Relaxed crystal structures

TmRhGe (Pnma), relaxed in r2SCAN:
{"group": "Pnma", "cell": {"a": 6.808, "b": 4.248, "c": 7.474}, "sites": [["Tm", "4c", 0.004, 0.25, 0.6968], ["Rh", "4c", 0.1554, 0.25, 0.0668], ["Ge", "4c", 0.2861, 0.25, 0.3938]]}

Tm4Rh7Ge6 (Im-3m), relaxed in r2SCAN:
{"group": "Im-3m", "cell": {"a": 8.275}, "sites": [["Tm", "8c", 0.25, 0.25, 0.25], ["Rh", "2a", 0, 0, 0], ["Rh", "12d", 0.25, 0, 0.5], ["Ge", "12e", 0.3199, 0, 0]]}

Tm2RhGe2 (C2/m), relaxed in r2SCAN:
{"group": "C2/m", "cell": {"a": 10.308, "b": 4.238, "c": 10.113, "beta": 116.84}, "sites": [["Tm", "4i", 0.0098, 0, 0.3314], ["Tm", "4i", 0.1877, 0, 0.1167], ["Rh", "4i", 0.2727, 0, 0.6588], ["Ge", "4i", 0.3571, 0, 0.4416], ["Ge", "4i", 0.4775, 0, 0.1155]]}

Tm2Rh3Ge (R-3m), relaxed in r2SCAN:
{"group": "R-3m", "cell": {"a": 5.527, "c": 11.653}, "sites": [["Tm", "6c", 0, 0, 0.37], ["Rh", "9d", 0.5, 0, 0.5], ["Ge", "3a", 0, 0, 0]]}

Tm3Rh2Ge2 (Pbcm), relaxed in r2SCAN:
{"group": "Pbcm", "cell": {"a": 5.477, "b": 7.661, "c": 13.086}, "sites": [["Tm", "8e", 0.1478, 0.3987, 0.0999], ["Tm", "4d", 0.6289, 0.2651, 0.25], ["Rh", "8e", 0.3716, 0.0456, 0.0927], ["Ge", "4c", 0.6682, 0.25, 0], ["Ge", "4d", 0.1236, 0.1155, 0.25]]}

TmRh2Ge2 (I4/mmm), relaxed in r2SCAN:
{"group": "I4/mmm", "cell": {"a": 4.086, "c": 10.221}, "sites": [["Tm", "2a", 0, 0, 0], ["Rh", "4d", 0, 0.5, 0.25], ["Ge", "4e", 0, 0, 0.3792]]}

Rh5Ge3 (Pbam), relaxed in r2SCAN:
{"group": "Pbam", "cell": {"a": 5.482, "b": 10.497, "c": 3.943}, "sites": [["Rh", "2c", 0, 0.5, 0], ["Rh", "4g", 0.1596, 0.2145, 0], ["Rh", "4h", 0.3361, 0.3915, 0.5], ["Ge", "2a", 0, 0, 0], ["Ge", "4h", 0.4082, 0.1556, 0.5]]}

Rh3Ge2 (P-3m1), relaxed in r2SCAN:
{"group": "P-3m1", "cell": {"a": 4.062, "c": 5.249}, "sites": [["Rh", "1a", 0, 0, 0], ["Rh", "2d", "1/3", "2/3", 0.6751], ["Ge", "2d", "1/3", "2/3", 0.2072]]}

Rh5Ge3 (R-3m), relaxed in r2SCAN:
{"group": "R-3m", "cell": {"a": 4.061, "c": 25.444}, "sites": [["Rh", "3a", 0, 0, 0], ["Rh", "6c", 0, 0, 0.1979], ["Rh", "6c", 0, 0, 0.3999], ["Ge", "6c", 0, 0, 0.2918], ["Ge", "3b", 0, 0, 0.5]]}

Rh5Ge3 (P63/mcm), relaxed in r2SCAN:
{"group": "P6_3/mcm", "cell": {"a": 7.19, "c": 5.281}, "sites": [["Rh", "4d", "1/3", "2/3", 0], ["Rh", "6g", 0.2898, 0, 0.25], ["Ge", "6g", 0.6293, 0, 0.25]]}

Rh5Ge3 (P-3m1), relaxed in r2SCAN:
{"group": "P-3m1", "cell": {"a": 12.426, "c": 5.383}, "sites": [["Rh", "6g", 0.3131, 0, 0], ["Rh", "6h", 0.3546, 0, 0.5], ["Rh", "6i", 0.1001, 0.8999, 0.3186], ["Rh", "6i", 0.2344, 0.7656, 0.7593], ["Rh", "6i", 0.4281, 0.5719, 0.1797], ["Ge", "6i", 0.1191, 0.8809, 0.7728], ["Ge", "6i", 0.2122, 0.7878, 0.2816], ["Ge", "6i", 0.4571, 0.5429, 0.7498]]}
